Relaxed structures: amorphous Si67N33 at 2.512 g/cm³

A learned potential made each cell by melting and quenching, and DFT then relaxed it at 0 K.

A cell of the glass, at a fixed density (N32Si65), relaxed in r2SCAN+rVV10:
97
Lattice="11.4549 0 0 0 11.4549 0 0 0 11.4549" pbc="T T T"
Si 8.886 4.85 0.114
Si 3.821 4.679 0.171
Si 10.335 8.859 0.156
Si 5.826 10.122 0.379
Si 3.392 10.129 0.579
N 10.877 10.443 0.587
N 11.293 7.493 0.653
N 8.759 8.37 0.772
Si 4.334 6.813 0.949
Si 9.837 0.334 1.265
Si 11.055 4.262 1.526
Si 3.996 3.109 1.923
Si 6.393 3.167 1.965
Si 7.521 10.88 1.99
Si 2.12 1.493 2.157
Si 7.822 5.136 2.364
Si 11.291 7.227 2.356
Si 8.344 8.118 2.454
Si 11.227 2.044 2.652
N 7.193 6.778 2.684
N 11.057 5.555 2.81
Si 2.578 10.641 2.765
Si 5.41 6.692 3.006
N 9.913 7.944 3.178
N 7.679 9.542 3.154
N 6.974 2.368 3.416
Si 1.379 8.656 3.489
Si 4.397 4.656 3.555
Si 6.632 0.709 3.697
N 8.676 4.55 3.824
Si 4.469 11.18 4.046
N 4.55 7.54 4.29
Si 10.205 5.231 4.373
Si 7.826 3.275 4.616
Si 10.205 8.122 4.875
Si 7.701 9.866 4.863
N 0.467 8.517 5.017
Si 10.787 2.498 5.12
Si 3.697 6.222 5.106
Si 4.703 9.047 5.088
N 7.479 0.134 5.153
Si 2.766 0.679 5.274
N 11.291 4.209 5.315
N 9.041 2.371 5.412
N 9.71 6.537 5.529
N 9.241 9.375 5.51
Si 4.992 4.021 5.638
N 2.055 6.33 5.707
N 6.428 9.019 5.681
N 6.644 3.567 5.871
N 3.156 8.934 6.095
Si 3.016 2.865 6.2
Si 1.327 4.753 6.209
Si 1.654 7.971 6.192
Si 8.324 1.104 6.361
N 4.722 5.611 6.379
Si 3.261 10.513 6.937
N 9.606 0.185 7.034
Si 8.742 6.16 6.983
Si 11.073 1.187 7.121
Si 9.628 9.928 7.13
Si 6.835 8.585 7.312
N 7.125 6.834 7.404
Si 7.144 3.533 7.515
N 8.517 4.564 7.581
N 7.564 1.876 7.81
Si 5.585 5.97 7.818
N 0.844 7.99 7.756
N 1.031 5.093 7.941
Si 1.52 0.086 8.032
N 8.393 9.033 8.01
Si 5.053 9.771 8.345
Si 2.68 2.107 8.392
N 9.9 6.472 8.396
N 5.909 4.349 8.498
Si 11.401 9.305 8.535
Si 0.322 6.549 8.58
Si 10.704 2.739 8.966
Si 9.47 4.712 9.048
Si 1.236 3.791 9.193
Si 4.5 7.686 9.238
Si 9.042 7.913 9.2
N 0.849 10.527 9.308
Si 7.724 1.263 9.489
N 10.396 8.747 9.863
Si 5.846 11.355 9.868
Si 4.231 1.636 10.025
Si 5.356 3.739 10.089
Si 9.865 1.265 10.505
Si 0.301 11.354 10.737
Si 0.915 6.814 10.897
Si 2.905 8.039 10.977
Si 8.055 7.14 11.133
Si 5.9 7.848 11.088
Si 7.314 3.034 11.184
Si 2.447 0.77 11.412
Si 1.466 4.623 11.385

A cell of the glass, at a fixed density (N34Si69), relaxed in r2SCAN+rVV10:
103
Lattice="11.6859 0 0 0 11.6859 0 0 0 11.6859" pbc="T T T"
N 3.224 6.567 0.045
Si 6.744 7.606 0.192
Si 9.171 7.579 0.17
Si 3.512 9.833 0.173
Si 9.754 5.302 0.325
N 5.012 10.713 0.252
N 4.141 3.841 0.448
N 7.583 10.807 0.356
Si 4.511 5.548 0.644
Si 1.583 6.719 0.615
Si 5.272 0.633 0.844
Si 10.256 11.448 1.185
Si 0.613 0.658 1.27
N 3.756 1.182 1.55
Si 0.903 2.97 1.562
Si 10.298 3.378 1.655
Si 10.673 9.042 1.654
N 6.273 7.991 1.791
Si 3.794 2.893 1.859
Si 7.587 11.239 2.082
N 9.048 0.431 2.312
N 6.268 0.67 2.332
N 4.677 5.906 2.319
Si 3.098 9.287 2.44
N 2.301 3.379 2.565
Si 1.068 7.985 2.602
Si 4.873 7.6 2.752
Si 3.155 0.187 2.99
N 5.086 3.207 2.955
Si 9.207 1.914 3.21
Si 7.166 8.308 3.219
N 7.778 9.906 3.151
Si 0.828 0.185 3.505
Si 6.111 1.935 3.578
Si 5.001 4.795 3.615
Si 9.383 9.28 3.594
N 8.666 7.639 3.758
N 7.706 2.558 3.927
Si 2.214 3.967 4.177
N 5.855 7.797 4.212
N 0.703 4.863 4.327
N 3.538 5.063 4.54
Si 11.065 1.705 4.64
N 6.425 5.102 4.566
Si 0.755 6.572 4.659
N 9.305 4.805 4.81
Si 7.743 3.982 4.979
Si 10.967 4.043 5.013
Si 9.182 6.562 5.018
Si 3.595 1.268 5.071
Si 0.852 10.183 5.118
N 5.339 1.681 5.17
N 2.473 2.649 5.33
N 10.848 7.016 5.298
Si 6.281 6.643 5.42
Si 10.126 10.418 5.593
N 1.908 6.758 6.025
Si 3.415 5.85 6.072
N 7.868 6.846 6.216
Si 11.141 8.496 6.21
N 4.89 6.683 6.467
Si 2.61 11.249 6.466
N 7.322 3.446 6.619
Si 5.994 2.239 6.717
Si 11.024 1.339 6.993
Si 2.185 3.223 7.008
Si 11.513 3.57 7.216
N 3.213 4.646 7.258
Si 1.14 7.532 7.417
Si 9.218 11.6 7.455
Si 4.886 7.84 7.759
Si 3.805 9.869 7.947
Si 6.953 0.464 7.998
Si 4.262 3.466 7.983
Si 7.707 7.254 7.953
N 6.498 8.504 7.983
Si 1.276 0.543 8.126
Si 7.79 4.249 8.121
Si 10.045 4.811 8.368
N 6.969 5.755 8.605
Si 6.094 10.067 8.75
Si 11.289 6.626 8.954
Si 2.012 8.85 9.061
N 4.516 7.012 9.26
Si 9.836 10.383 9.381
N 7.768 3.181 9.541
N 4.909 4.082 9.498
Si 9.476 8.032 9.452
Si 0.497 10.541 9.575
Si 5.612 5.706 9.683
Si 2.46 1.708 9.928
Si 7.198 1.609 10.086
Si 9.257 3.817 10.288
Si 3.507 7.78 10.486
Si 4.517 2.905 10.719
Si 0.915 3.21 10.934
Si 0.193 5.498 10.946
Si 8.799 0.035 11.057
N 5.766 1.728 11.19
Si 6.347 9.897 11.165
Si 1.867 11.443 11.242
Si 10.496 2.15 11.273
N 5.905 6.074 11.382

A cell of the glass, at a fixed density (N32Si65), relaxed in r2SCAN+rVV10:
97
Lattice="11.4549 0 0 0 11.4549 0 0 0 11.4549" pbc="T T T"
Si 0.257 3.665 0.068
Si 9.325 11.179 0.145
N 2.532 6.395 0.168
Si 4.236 6.019 0.259
Si 8.236 1.824 0.397
N 7.218 8.261 0.373
N 4.526 4.323 0.559
Si 0.634 9.144 0.632
Si 3.076 0.81 1.027
N 4.87 7.18 1.339
Si 0.954 11.413 1.343
Si 1.849 7.332 1.51
Si 4.437 10.266 1.53
Si 9.864 9.41 1.614
N 11.264 3.477 1.756
Si 6.573 1.773 2.02
Si 7.496 8.882 2.009
Si 9.481 3.522 2.062
Si 5.052 3.693 2.144
Si 3.853 8.148 2.43
Si 3.1 2.491 2.773
Si 6.284 10.963 2.781
Si 0.953 3.66 3.144
Si 9.217 5.695 3.478
Si 1.423 6.02 3.488
Si 7.277 7.111 3.563
Si 8.073 2.413 3.686
Si 0.816 11.012 3.697
Si 5.669 5.366 3.784
Si 10.363 9.755 4.096
Si 3.681 6.607 4.239
Si 10.92 7.196 4.269
Si 2.936 10.212 4.376
Si 3.637 1.065 4.543
N 0.443 2.861 4.625
Si 9.055 0.492 4.653
Si 1.361 1.363 5.063
Si 6.907 10.983 5.126
Si 6.576 3.742 5.304
Si 7.291 8.632 5.398
Si 9.255 4.788 5.717
Si 10.72 2.88 5.925
N 10.023 1.216 5.974
Si 4.415 2.605 6.142
Si 9.456 9.183 6.25
N 7.777 4.219 6.535
Si 3.587 6.756 6.544
Si 2.361 9.576 6.622
Si 10.027 6.91 6.885
N 2.916 3.282 6.992
N 2.224 7.802 6.956
Si 1.651 2.11 7.323
Si 5.956 8.501 7.298
Si 5.891 0.315 7.389
Si 10.097 0.43 7.546
N 5.189 1.877 7.496
N 0.082 2.887 7.547
N 5.026 7.062 7.5
N 9.186 10.394 7.517
Si 4.371 10.105 7.728
Si 3.174 4.829 7.752
N 11.205 6.596 8.161
Si 7.864 4.355 8.29
Si 1.361 7.204 8.34
N 7.232 8.649 8.549
N 9.343 1.621 8.6
N 4.707 4.56 8.564
Si 8.223 7.218 8.582
N 7.029 0.189 8.749
N 2.001 1.013 8.651
N 7.182 5.87 8.687
Si 5.29 2.968 8.835
Si 5.494 6.071 8.832
Si 8.016 10.195 8.814
Si 10.436 2.927 8.917
N 9.508 4.421 8.934
N 2.166 5.699 8.905
Si 0.654 11.26 8.853
N 6.986 3.089 9.08
Si 7.831 1.616 9.444
Si 10.361 5.866 9.549
Si 1.411 9.162 9.789
Si 3.223 0.861 9.892
N 4.264 2.261 10.032
N 9.251 7.173 10.009
Si 3.704 10.002 9.974
N 8.745 10.039 10.349
N 5.107 6.737 10.365
N 11.03 2.494 10.497
Si 1.725 5.369 10.533
N 0.001 5.261 10.74
Si 11.236 0.753 10.875
Si 8.785 8.448 11.117
N 1.965 3.75 11.154
N 4.745 9.577 11.314
Si 3.503 3.03 11.398
Si 5.58 8.028 11.435

A cell of the glass, at a fixed density (N34Si69), relaxed in r2SCAN+rVV10:
103
Lattice="11.6859 0 0 0 11.6859 0 0 0 11.6859" pbc="T T T"
Si 10.161 1.289 0.129
Si 5.965 11.38 0.268
Si 3.573 9.498 0.511
N 5.918 6.226 0.595
Si 3.048 0.366 0.885
N 7.47 8.781 0.94
Si 5.581 4.494 1
Si 8.445 4.856 1.302
Si 0.344 2.32 1.376
N 2.436 10.508 1.436
N 7.104 3.823 1.466
Si 6.875 7.269 1.677
Si 8.694 0.674 1.815
Si 2.031 4.44 1.892
N 8.31 6.437 2.031
Si 9.774 7.365 2.017
Si 1.037 9.684 1.97
Si 8.161 9.987 2.035
N 0.398 3.904 2.201
Si 4.793 9.074 2.409
N 9.371 3.975 2.463
N 9.497 9.009 2.683
Si 4.135 1.352 2.763
Si 5.875 11.111 2.763
Si 4.323 3.83 2.882
N 5.892 7.815 2.939
Si 7.956 2.907 2.953
N 10.93 6.456 2.99
N 1.511 8.313 3.012
N 0.081 10.709 2.955
Si 10.798 4.656 3.168
Si 0.435 0.753 3.265
N 2.899 4.813 3.375
Si 9.859 0.979 3.847
Si 3.064 8.622 3.818
Si 10.523 9.853 3.841
Si 0.352 7.406 3.969
Si 6.114 3.636 4.361
Si 2.539 0.833 4.496
N 8.974 2.26 4.547
N 3.789 7.235 4.611
Si 5.585 7.369 4.606
N 9.684 11.114 4.626
Si 2.818 5.83 4.826
N 10.843 4.333 4.878
N 11.169 8.617 4.892
N 1.143 6.308 5.051
Si 5.781 10.469 5.175
Si 3.267 10.416 5.31
Si 9.533 3.453 5.644
Si 6.85 5.58 5.591
N 6.08 8.802 5.583
N 7.09 11.368 5.943
Si 11.648 5.414 5.971
Si 8.763 10.831 6.012
N 8.351 4.609 6.143
N 8.817 9.119 6.176
N 3.363 5.054 6.262
Si 5.313 2.661 6.391
Si 10.325 8.277 6.382
Si 3.109 1.841 6.61
N 10.418 6.532 6.637
N 7.546 6.835 6.772
Si 7.324 8.49 6.785
Si 5.032 5.022 6.901
Si 6.859 1.089 7.024
N 10.136 2.777 7.205
N 0.731 4.393 7.171
Si 8.856 5.864 7.222
Si 2.427 4.035 7.325
Si 2.304 9.64 7.341
N 9.554 11.57 7.388
Si 9.058 1.51 7.823
N 10.804 9.01 7.929
Si 2.518 0.192 8.243
Si 11.482 3.332 8.213
Si 0.573 8.295 8.561
Si 9.884 10.364 8.626
Si 4.769 6.459 8.842
N 8.75 5.575 8.911
Si 3.703 8.628 8.925
Si 7.619 9.682 8.997
Si 6.274 11.651 8.95
Si 0.946 1.445 9.44
Si 3.34 4.736 9.542
N 11.072 4.372 9.589
Si 4.19 10.877 9.581
Si 9.359 4.298 9.939
Si 8.683 2.09 10.105
Si 0.086 5.934 10.102
Si 8.437 6.566 10.33
Si 11.199 11.384 10.385
Si 6.387 1.62 10.627
Si 6.112 6.964 10.687
Si 2.299 8.101 10.777
Si 4.506 3.205 10.926
Si 6.707 9.23 11.12
Si 2.065 5.763 11.301
Si 10.375 7.507 11.331
Si 2.158 2.193 11.436
N 8.893 5.155 11.362
Si 0.245 9.287 11.386
N 4.186 11.09 11.45

A cell of the glass, at a fixed density (N32Si65), relaxed in r2SCAN+rVV10:
97
Lattice="11.4549 0 0 0 11.4549 0 0 0 11.4549" pbc="T T T"
Si 3.708 9.284 0.12
N 5.283 8.487 0.158
Si 11.371 3.371 0.497
Si 5.561 6.805 0.615
Si 0.292 0.004 0.916
N 3.226 1.029 1.112
Si 4.833 1.643 1.071
Si 10.174 7.546 1.135
Si 9.929 1.538 1.174
Si 9.988 5.2 1.277
Si 1.677 4.973 1.458
N 7.038 6.926 1.507
N 6.726 4.231 1.609
Si 7.976 8.394 1.716
N 3.091 9.663 1.723
Si 7.837 5.513 2.082
Si 3.794 6.031 2.126
Si 2.708 11.324 2.258
N 0.989 11.316 2.587
N 4.934 2.353 2.673
Si 2.628 8.332 2.803
Si 0.206 7.945 2.931
Si 5.814 3.806 2.951
Si 11.417 5.497 3.088
N 4.685 5.115 3.389
Si 8.443 2.352 3.522
N 3.413 0.302 3.789
Si 7.966 8.661 4.034
Si 4.089 1.873 4.127
Si 0.325 0.306 4.175
N 6.998 3.309 4.152
Si 10.615 3.319 4.225
Si 7.987 6.318 4.32
Si 10.181 9.306 4.338
N 10.176 11.116 4.333
N 3.024 8.926 4.417
N 0.357 2.033 4.585
N 3.006 3.255 4.623
Si 3.874 4.794 4.887
Si 8.742 0.496 4.957
Si 2.92 10.596 4.983
N 1.276 10.974 5.43
N 2.781 6.046 5.535
N 5.085 1.823 5.631
Si 1.664 2.721 5.595
Si 6.251 3.151 5.735
Si 9.693 6.218 5.718
Si 2.889 7.81 5.766
Si 7.277 10.126 5.802
N 5.194 4.558 6.024
N 0.839 4.048 6.379
Si 10.242 8.384 6.449
N 3.908 10.927 6.352
Si 9.181 2.246 6.613
Si 10.548 4.25 6.639
N 2.37 1.6 6.745
N 4.249 8.258 6.693
Si 5.085 9.776 6.776
Si 4.053 1.121 6.892
N 7.573 3.013 6.893
Si 1.833 5.365 6.892
Si 1.301 0.19 7.088
Si 0.934 8.138 7.14
Si 4.73 4.971 7.655
Si 8.599 9.509 7.733
N 0.868 6.482 7.777
N 3.045 4.719 7.888
Si 10.861 1.242 8.085
N 5.332 6.484 8.296
Si 7.182 3.839 8.403
Si 4.47 7.985 8.414
N 5.208 9.659 8.524
N 4.576 1.099 8.579
N 5.46 3.704 8.572
Si 1.406 9.741 8.781
Si 10.268 4.255 9.111
Si 9.55 11.178 9.187
Si 6.734 6.132 9.258
Si 0.031 6.225 9.339
Si 2.542 3.931 9.395
Si 4.489 2.64 9.546
Si 4.891 11.085 9.517
Si 7.958 8.179 9.58
Si 0.53 2.702 9.652
Si 2.688 7.98 9.972
Si 8.361 3.313 10.214
Si 10.202 7.935 10.297
Si 11.172 10.034 10.417
N 3.573 10.736 10.598
Si 1.87 5.834 10.711
Si 8.48 1.077 10.796
N 6.028 5.655 10.817
Si 2.378 0.634 11.042
N 5.151 2.809 11.21
Si 6.382 0.169 11.317
Si 6.404 4.06 11.373
Si 6.836 9.345 11.408

A cell of the glass, at a fixed density (N34Si69), relaxed in r2SCAN+rVV10:
103
Lattice="11.6859 0 0 0 11.6859 0 0 0 11.6859" pbc="T T T"
N 6.635 2.59 0.169
Si 2.336 1.859 0.344
Si 3.214 10.757 0.613
Si 5.585 3.829 0.728
N 8.75 0.799 0.802
N 0.744 1.208 0.838
Si 9.952 3.623 0.776
N 3.589 0.749 0.988
Si 6.771 8.557 1.155
N 10.762 10.657 1.173
Si 11.421 9.016 1.332
Si 7.644 1.986 1.365
N 6.371 5.179 1.486
Si 1.956 5.712 1.641
Si 5.301 6.53 1.767
N 4.563 3.08 1.874
N 8.511 3.464 1.947
Si 2.902 3.566 1.851
Si 11.448 5.063 1.879
Si 9.608 11.602 2.02
Si 1.995 9.429 2.147
Si 4.739 1.36 2.207
N 6.477 1.135 2.4
Si 0.279 1.547 2.526
Si 7.531 4.702 2.684
N 10.4 1.031 3.046
N 2.869 8.407 3.111
Si 8.437 9.157 3.138
N 8.466 10.881 3.073
Si 10.068 6.361 3.21
N 4.502 6.098 3.302
N 8.287 6.171 3.251
N 2.412 3.183 3.482
Si 0.686 3.586 3.476
Si 2.88 6.797 3.507
Si 10.801 8.533 3.49
Si 7.312 0.309 3.683
N 1.315 0.679 3.668
N 4.104 0.827 3.745
Si 1.071 10.673 3.935
N 6.598 4.109 4.057
Si 2.642 1.632 4.21
N 8.112 1.632 4.539
Si 9.861 1.556 4.64
Si 5.337 5.211 4.57
N 7.802 8.622 4.664
N 6.329 11.076 4.746
Si 7.797 6.865 4.812
N 2.158 6.409 5.082
Si 5.027 0.425 5.186
Si 7.039 2.867 5.19
Si 11.033 3.504 5.349
N 6.216 6.488 5.327
Si 10.389 5.698 5.363
Si 0.608 7.176 5.538
N 5.589 2.027 5.649
Si 7.114 9.824 5.735
N 4.238 4.526 5.77
N 2.827 1.893 5.92
N 8.812 6.119 6.026
Si 0.946 10.671 6.26
Si 4.246 2.866 6.355
Si 3.115 5.737 6.415
Si 10.589 0.168 6.508
N 4.217 11.343 6.526
N 7.675 3.487 6.707
N 5.982 8.976 6.733
Si 5.762 7.221 6.798
Si 2.684 0.455 6.943
N 4.077 7.015 7.099
Si 8.054 5.179 7.316
Si 8.48 11.159 7.258
Si 1.074 8.618 7.402
Si 11.619 3.662 7.589
Si 4.843 10.053 7.562
Si 7.761 1.925 7.698
N 6.756 6.296 7.935
Si 3.351 8.321 8.048
N 4.35 2.584 8.073
Si 1.857 4.829 8.22
Si 11.315 1.471 8.357
Si 5.71 1.706 8.791
Si 9.831 4.643 8.827
Si 1.809 0.807 9.15
Si 3.347 3.334 9.306
Si 9.181 2.505 9.481
Si 5.786 11.113 9.518
Si 6.346 6.66 9.611
Si 8.099 10.554 9.573
Si 0.492 8.502 9.704
Si 1.207 6.197 10.105
Si 6.929 3.065 10.222
Si 4.378 8.041 10.18
N 2.509 2.059 10.253
Si 4.841 4.779 10.463
Si 1.577 10.542 10.508
Si 7.997 8.264 10.734
Si 9.36 0.586 10.84
Si 10.657 5.566 10.857
Si 10.342 7.882 11.116
Si 5.16 9.847 11.464
Si 3.468 6.391 11.567
Si 11.534 11.66 11.624
